Relaxed point defects in Ga2O3 (C2/m)

Each is one defect in a periodic cell, named by the atoms that it adds and removes. Nearby atoms may have rearranged, and its site needn't be the most stable one. Unless it was free, the lattice is the bulk crystal's, which may come from another functional.

Au in place of one Ga atom (AuGa31O48, charge +1, atomic moments summing to 0.9 μB), loosely relaxed in r2SCAN:
80
Lattice="7.5167 1.5195 -5.6365 -6.1286 7.5976 -0.0029 4.7404 7.5976 5.6423" pbc="T T T"
O 3.417 6.069 -5.31
Ga 5.305 3.012 -4.613
Ga 5.296 5.989 -4.579
O 7.219 3.037 -4.268
O 1.092 7.6 -4.256
Ga 8.219 4.555 -3.972
Ga 2.1 6.084 -3.982
Ga 2.055 9.118 -3.932
O 4.945 1.505 -3.455
O 4.926 4.499 -3.428
O 4.826 7.4 -3.345
O 2.53 3.08 -2.232
O 2.517 6.095 -2.196
O 8.718 7.584 -2.189
O 2.586 9.118 -2.189
O 2.604 12.154 -2.211
Ga 5.432 4.548 -1.664
Ga -0.666 6.091 -1.686
Ga -0.673 9.145 -1.709
Ga 5.432 7.556 -1.612
Ga 5.443 10.624 -1.634
O 6.445 6.05 -1.353
O 6.421 9.091 -1.417
O 0.329 10.646 -1.394
O 6.427 12.151 -1.406
O 0.28 4.564 -1.346
O 0.273 7.621 -1.312
Ga 2.191 1.574 -1.101
Ga 2.197 4.577 -1.05
Ga 8.346 6.067 -1.036
Ga 2.206 7.606 -1.028
Ga 8.332 9.105 -1.048
Ga 2.224 10.646 -1.042
O -2.054 9.3 -0.466
O 4.091 4.6 -0.365
O 10.218 9.111 -0.356
O -2.036 6.034 -0.347
O 4.089 7.6 -0.329
O 4.104 10.632 -0.347
O 4.098 13.674 -0.346
O 2.027 3.055 0.348
O 8.153 10.626 0.334
O 2.032 6.085 0.361
O -4.109 7.605 0.367
O 8.166 7.594 0.354
O 2.042 9.125 0.358
O 2.052 12.152 0.354
Au -2.195 7.589 0.979
Ga -2.197 10.706 0.995
Ga 3.926 15.189 1.027
Ga 3.932 6.097 1.052
Ga 3.934 9.121 1.059
Ga 3.93 12.159 1.053
O -0.317 4.551 1.401
O 5.839 6.089 1.401
O 5.844 9.115 1.372
O -0.295 10.649 1.356
O 5.832 12.173 1.355
O -0.248 7.592 1.459
Ga 6.82 10.651 1.638
Ga 0.71 12.167 1.648
Ga 0.738 6.029 1.684
Ga 6.85 7.605 1.674
Ga 0.734 9.161 1.671
O 3.563 4.572 2.199
O 3.559 7.605 2.21
O -2.559 9.169 2.196
O 3.576 10.64 2.209
O 3.557 13.685 2.208
O 1.187 9.112 3.437
O 1.198 12.143 3.423
O 1.177 15.194 3.461
Ga 4.032 7.596 3.977
Ga 4.042 10.636 3.982
Ga -2.101 12.149 3.972
O 5.034 9.111 4.277
O -1.104 13.671 4.278
Ga 0.786 13.638 4.548
Ga 0.815 10.624 4.587
O 2.703 10.621 5.286

Pt in place of one Ga atom (Ga31O48Pt, charge +1), loosely relaxed in r2SCAN:
80
Lattice="7.5167 1.5195 -5.6365 -6.1286 7.5976 -0.0029 4.7404 7.5976 5.6423" pbc="T T T"
O 3.424 6.083 -5.293
Ga 5.304 3.026 -4.595
Ga 5.313 6.016 -4.598
O 7.213 3.037 -4.264
O 1.081 7.594 -4.258
Ga 8.22 4.551 -3.977
Ga 2.089 6.079 -3.983
Ga 2.051 9.114 -3.944
O 4.941 1.51 -3.434
O 4.938 4.541 -3.428
O 4.962 7.566 -3.44
O 2.577 3.05 -2.211
O 2.563 6.087 -2.207
O 8.71 7.589 -2.19
O 2.576 9.112 -2.195
O 2.575 12.148 -2.209
Ga 5.43 4.55 -1.66
Ga -0.673 6.072 -1.687
Ga -0.68 9.113 -1.685
Ga 5.441 7.594 -1.64
Ga 5.442 10.629 -1.638
O 0.297 4.552 -1.369
O 6.427 6.07 -1.386
O 6.433 9.111 -1.387
O 0.298 10.63 -1.375
O 6.423 12.158 -1.388
O 0.287 7.594 -1.337
Ga 2.169 1.55 -1.087
Ga 2.21 4.569 -1.05
Ga 8.336 6.07 -1.04
Ga 2.21 7.597 -1.035
Ga 8.339 9.113 -1.04
Ga 2.21 10.637 -1.042
O 4.095 4.564 -0.354
O -2.041 6.051 -0.361
O 4.097 7.598 -0.352
O -2.042 9.141 -0.362
O 4.097 10.632 -0.354
O 10.216 9.114 -0.344
O 4.089 13.671 -0.346
O 2.041 3.032 0.348
O 2.036 12.152 0.347
O 2.042 6.077 0.352
O -4.121 7.596 0.358
O 8.161 7.594 0.356
O 2.04 9.117 0.353
O 8.161 10.636 0.352
Pt -2.198 7.601 0.95
Ga 3.932 6.091 1.048
Ga -2.201 10.695 1.038
Ga 3.922 12.153 1.044
Ga 3.916 15.189 1.038
Ga 3.931 9.122 1.05
O -0.299 4.55 1.371
O 5.836 6.084 1.386
O -0.245 7.594 1.437
O 5.837 9.119 1.383
O -0.298 10.643 1.37
O 5.829 12.16 1.376
Ga 0.734 6.041 1.677
Ga 6.837 7.603 1.671
Ga 0.731 9.149 1.675
Ga 6.828 10.644 1.657
Ga 0.706 12.162 1.653
O 3.552 4.573 2.21
O 3.558 7.602 2.2
O -2.555 9.144 2.199
O 3.559 10.639 2.201
O 3.55 13.675 2.205
O 1.193 9.116 3.444
O 1.186 12.145 3.429
O 1.172 15.195 3.453
Ga 4.017 7.598 3.973
Ga 4.03 10.636 3.972
Ga -2.104 12.154 3.98
O 5.02 9.114 4.272
O -1.112 13.677 4.27
Ga 0.813 10.627 4.593
Ga 0.779 13.646 4.553
O 2.702 10.632 5.286

Pt in place of one Ga atom (Ga31O48Pt, charge +3), loosely relaxed in r2SCAN:
80
Lattice="7.5167 1.5195 -5.6365 -6.1286 7.5976 -0.0029 4.7404 7.5976 5.6423" pbc="T T T"
O 3.424 6.103 -5.294
Ga 5.294 3.033 -4.602
Ga 5.298 6.022 -4.605
O 7.202 3.044 -4.276
O 1.071 7.6 -4.255
Ga 8.202 4.56 -3.989
Ga 2.086 6.085 -3.986
Ga 2.034 9.123 -3.947
O 4.933 1.518 -3.434
O 4.931 4.552 -3.43
O 4.954 7.601 -3.432
O 2.578 3.058 -2.216
O 2.566 6.098 -2.211
O 8.696 7.597 -2.194
O 2.564 9.124 -2.2
O 2.565 12.156 -2.218
Ga 5.415 4.557 -1.66
Ga -0.669 6.081 -1.688
Ga -0.69 9.118 -1.687
Ga 5.438 7.6 -1.617
Ga 5.436 10.645 -1.612
O 0.294 4.561 -1.36
O 6.419 6.075 -1.37
O 6.443 9.123 -1.42
O 0.289 10.636 -1.367
O 6.419 12.17 -1.386
O 0.283 7.607 -1.308
Ga 2.159 1.567 -1.09
Ga 2.205 4.578 -1.054
Ga 8.334 6.076 -1.035
Ga 2.211 7.602 -1.036
Ga 8.351 9.123 -1.039
Ga 2.204 10.648 -1.039
O 4.084 4.573 -0.352
O 4.086 10.637 -0.351
O -2.038 6.084 -0.346
O 4.091 7.61 -0.35
O -2.048 9.127 -0.342
O 10.211 9.122 -0.345
O 4.078 13.677 -0.341
O 2.032 9.123 0.348
O 8.156 10.646 0.341
O 2.029 12.156 0.345
O 2.037 3.032 0.352
O 2.034 6.089 0.352
O -4.093 7.603 0.375
O 8.153 7.605 0.351
Ga 3.918 6.1 1.047
Pt -2.191 7.607 0.978
Ga 3.92 9.13 1.047
Ga -2.219 10.713 1.033
Ga 3.912 12.163 1.042
Ga 3.906 15.198 1.034
O 5.838 9.131 1.343
O -0.318 4.564 1.366
O 5.826 6.097 1.381
O -0.279 7.603 1.415
O -0.316 10.653 1.357
O 5.823 12.169 1.361
Ga 0.698 12.172 1.646
Ga 0.739 6.035 1.674
Ga 6.836 7.614 1.671
Ga 0.734 9.176 1.665
Ga 6.831 10.656 1.654
O 3.54 4.582 2.215
O 3.555 7.614 2.2
O -2.56 9.128 2.205
O 3.556 10.645 2.204
O 3.544 13.683 2.208
O 1.18 9.123 3.431
O 1.185 12.158 3.423
O 1.155 15.207 3.459
Ga 4.012 7.609 3.976
Ga 4.025 10.646 3.981
Ga -2.115 12.168 3.988
O 5.017 9.124 4.274
O -1.119 13.688 4.285
Ga 0.811 10.637 4.592
Ga 0.768 13.653 4.55
O 2.69 10.645 5.285

Pt in place of one Ga atom (Ga31O48Pt, charge -1), loosely relaxed in r2SCAN:
80
Lattice="7.5167 1.5195 -5.6365 -6.1286 7.5976 -0.0029 4.7404 7.5976 5.6423" pbc="T T T"
Ga 5.34 2.97 -4.63
Ga 5.267 5.994 -4.568
O 7.255 3.029 -4.252
O 1.185 7.609 -4.259
Ga 8.2 4.569 -3.938
Ga 2.293 6.149 -3.893
Ga 2.158 9.132 -3.946
O 5.004 1.478 -3.456
O 4.923 4.398 -3.448
O 4.358 6.942 -3.192
O 2.389 3.11 -2.234
O 8.757 7.574 -2.153
O 2.583 9.136 -2.162
O 2.622 12.183 -2.188
O 2.19 6.087 -2.077
Ga 5.305 7.541 -1.754
Ga 5.412 4.586 -1.685
Ga -0.681 9.213 -1.687
Ga 5.44 10.596 -1.691
Ga -0.634 6.111 -1.619
O 6.432 6.095 -1.371
O 6.377 9.03 -1.434
O 0.362 10.708 -1.393
O 6.446 12.115 -1.422
O 0.214 4.541 -1.216
O 0.229 7.689 -1.227
Ga 2.232 1.564 -1.078
Ga 2.142 4.558 -0.984
Ga 8.336 6.079 -1.008
Ga 2.164 7.633 -0.97
Ga 8.314 9.087 -1.041
Ga 2.245 10.674 -1.025
O -2.086 9.566 -0.601
O 4.07 4.677 -0.382
O 10.247 9.086 -0.357
O -2.025 5.992 -0.307
O 4.062 7.618 -0.33
O 4.137 10.651 -0.348
O 4.137 13.679 -0.334
O -4.073 7.614 0.328
O 8.154 10.575 0.324
O 8.155 13.609 0.256
O 1.998 3.098 0.39
O 2.02 6.093 0.441
O 8.201 7.585 0.375
O 2.056 9.165 0.387
O 2.091 12.18 0.378
Ga 3.933 6.104 1.044
Pt -2.163 7.558 1.04
Ga 3.957 9.127 1.043
Ga -2.191 10.684 0.984
Ga 4.011 12.188 1.071
Ga 4.008 15.172 1.051
O -0.27 10.66 1.34
O 5.916 12.252 1.337
O 5.855 6.099 1.379
O 5.862 9.125 1.351
O -0.364 4.564 1.502
O -0.216 7.591 1.529
Ga 6.815 10.686 1.621
Ga 0.723 12.177 1.646
Ga 0.715 6.043 1.735
Ga 6.861 7.614 1.665
Ga 0.716 9.149 1.678
O 3.615 4.574 2.2
O 3.598 7.619 2.216
O -2.546 9.195 2.177
O 3.647 10.655 2.207
O 3.634 13.689 2.247
O 1.206 9.103 3.445
O 1.226 12.142 3.406
O 1.211 15.199 3.439
Ga 4.065 7.576 3.983
Ga 4.052 10.616 3.994
Ga -2.06 12.128 3.979
O -1.06 13.656 4.247
O 5.051 9.095 4.288
Ga 0.827 10.615 4.579
Ga 0.845 13.655 4.573
O 2.709 10.576 5.293

Pt in place of one Ga atom (Ga31O48Pt, atomic moments summing to 0.9 μB), loosely relaxed in r2SCAN:
80
Lattice="7.5167 1.5195 -5.6365 -6.1286 7.5976 -0.0029 4.7404 7.5976 5.6423" pbc="T T T"
O 3.411 6.051 -5.3
Ga 5.318 3.013 -4.6
Ga 5.3 6.012 -4.56
O 7.23 3.036 -4.252
O 1.103 7.603 -4.243
Ga 8.226 4.555 -3.956
Ga 2.116 6.091 -3.959
Ga 2.092 9.119 -3.94
O 4.959 1.506 -3.443
O 4.934 4.492 -3.419
O 4.79 7.365 -3.324
O 2.51 3.081 -2.223
O 2.509 6.088 -2.172
O 8.729 7.583 -2.171
O 2.584 9.121 -2.179
O 2.607 12.159 -2.194
Ga 5.434 4.554 -1.654
Ga -0.687 6.093 -1.653
Ga -0.673 9.156 -1.686
Ga 5.437 10.619 -1.657
Ga 5.421 7.555 -1.633
O 6.417 9.087 -1.39
O 0.342 10.657 -1.385
O 6.429 12.144 -1.384
O 0.277 4.566 -1.337
O 6.449 6.054 -1.334
O 0.277 7.624 -1.315
Ga 2.209 1.563 -1.075
Ga 2.191 4.572 -1.031
Ga 8.349 6.07 -1.023
Ga 2.205 7.607 -1.016
Ga 8.331 9.107 -1.039
Ga 2.232 10.648 -1.03
O -2.052 9.348 -0.477
O 4.094 4.608 -0.355
O -2.042 6.006 -0.341
O 4.092 7.602 -0.319
O 10.228 9.111 -0.347
O 4.113 10.637 -0.339
O 4.107 13.677 -0.336
O -4.125 7.61 0.342
O 8.159 10.62 0.349
O 2.02 3.069 0.358
O 2.034 6.086 0.378
O 8.175 7.594 0.366
O 2.048 9.132 0.37
O 2.061 12.157 0.372
Pt -2.194 7.588 0.986
Ga -2.195 10.689 1.009
Ga 3.937 15.191 1.044
Ga 3.933 6.094 1.058
Ga 3.937 9.121 1.062
Ga 3.94 12.165 1.065
O -0.308 4.55 1.422
O 5.844 6.089 1.404
O 5.845 9.116 1.379
O -0.284 10.652 1.366
O 5.84 12.181 1.37
O -0.227 7.593 1.481
Ga 6.819 10.653 1.646
Ga 0.729 6.043 1.7
Ga 6.851 7.605 1.678
Ga 0.725 9.149 1.681
Ga 0.714 12.167 1.662
O 3.575 4.574 2.209
O 3.569 7.605 2.219
O -2.564 9.193 2.203
O 3.586 10.642 2.216
O 3.57 13.686 2.222
O 1.191 12.147 3.436
O 1.195 9.117 3.452
O 1.189 15.195 3.455
Ga 4.043 7.593 3.987
Ga 4.046 10.636 3.993
Ga -2.089 12.143 3.98
O 5.04 9.113 4.278
O -1.095 13.667 4.278
Ga 0.816 10.626 4.601
Ga 0.803 13.654 4.582
O 2.709 10.616 5.3

Pt in place of one Ga atom (Ga31O48Pt, charge +2, atomic moments summing to 0.9 μB), loosely relaxed in r2SCAN:
80
Lattice="7.5167 1.5195 -5.6365 -6.1286 7.5976 -0.0029 4.7404 7.5976 5.6423" pbc="T T T"
O 3.429 6.092 -5.292
Ga 5.3 3.022 -4.598
Ga 5.309 6.001 -4.605
O 7.211 3.036 -4.273
O 1.08 7.591 -4.249
Ga 8.212 4.551 -3.979
Ga 2.087 6.073 -3.986
Ga 2.036 9.114 -3.941
O 4.937 1.505 -3.435
O 4.935 4.539 -3.43
O 4.965 7.586 -3.436
O 2.587 3.051 -2.212
O 2.569 6.091 -2.21
O 8.699 7.595 -2.193
O 2.577 9.114 -2.199
O 2.577 12.147 -2.214
Ga 5.426 4.548 -1.662
Ga -0.667 6.068 -1.694
Ga -0.68 9.112 -1.692
Ga 5.444 7.591 -1.616
Ga 5.438 10.638 -1.615
O 0.298 4.55 -1.365
O 6.424 6.069 -1.388
O 6.442 9.116 -1.43
O 0.294 10.627 -1.373
O 6.422 12.161 -1.396
O 0.282 7.594 -1.3
Ga 2.163 1.56 -1.094
Ga 2.211 4.57 -1.057
Ga 8.335 6.067 -1.039
Ga 2.219 7.595 -1.04
Ga 8.348 9.113 -1.033
Ga 2.207 10.642 -1.043
O 4.092 4.568 -0.354
O 4.091 10.627 -0.35
O -2.035 6.066 -0.346
O 4.098 7.602 -0.348
O -2.038 9.128 -0.345
O 10.216 9.113 -0.344
O 4.084 13.67 -0.344
O 2.041 6.082 0.349
O 2.039 9.111 0.346
O 8.16 10.637 0.344
O 2.034 12.148 0.345
O 2.043 3.025 0.352
O -4.087 7.596 0.378
O 8.159 7.595 0.352
Pt -2.179 7.598 0.967
Ga -2.208 10.711 1.036
Ga 3.918 12.153 1.048
Ga 3.915 15.187 1.034
Ga 3.934 6.094 1.053
Ga 3.933 9.121 1.055
O -0.308 4.555 1.37
O 5.837 6.086 1.391
O -0.269 7.596 1.409
O 5.848 9.118 1.358
O -0.307 10.641 1.369
O 5.828 12.157 1.372
Ga 0.754 6.019 1.678
Ga 6.844 7.601 1.677
Ga 0.754 9.175 1.672
Ga 6.833 10.646 1.658
Ga 0.705 12.163 1.651
O 3.544 4.577 2.212
O 3.555 7.604 2.201
O -2.552 9.123 2.201
O 3.556 10.635 2.202
O 3.546 13.677 2.206
O 1.184 9.107 3.436
O 1.191 12.141 3.426
O 1.169 15.196 3.467
Ga 4.016 7.599 3.972
Ga 4.03 10.635 3.972
Ga -2.109 12.159 3.982
O 5.022 9.113 4.27
O -1.113 13.68 4.283
Ga 0.774 13.634 4.542
Ga 0.811 10.625 4.589
O 2.697 10.629 5.281
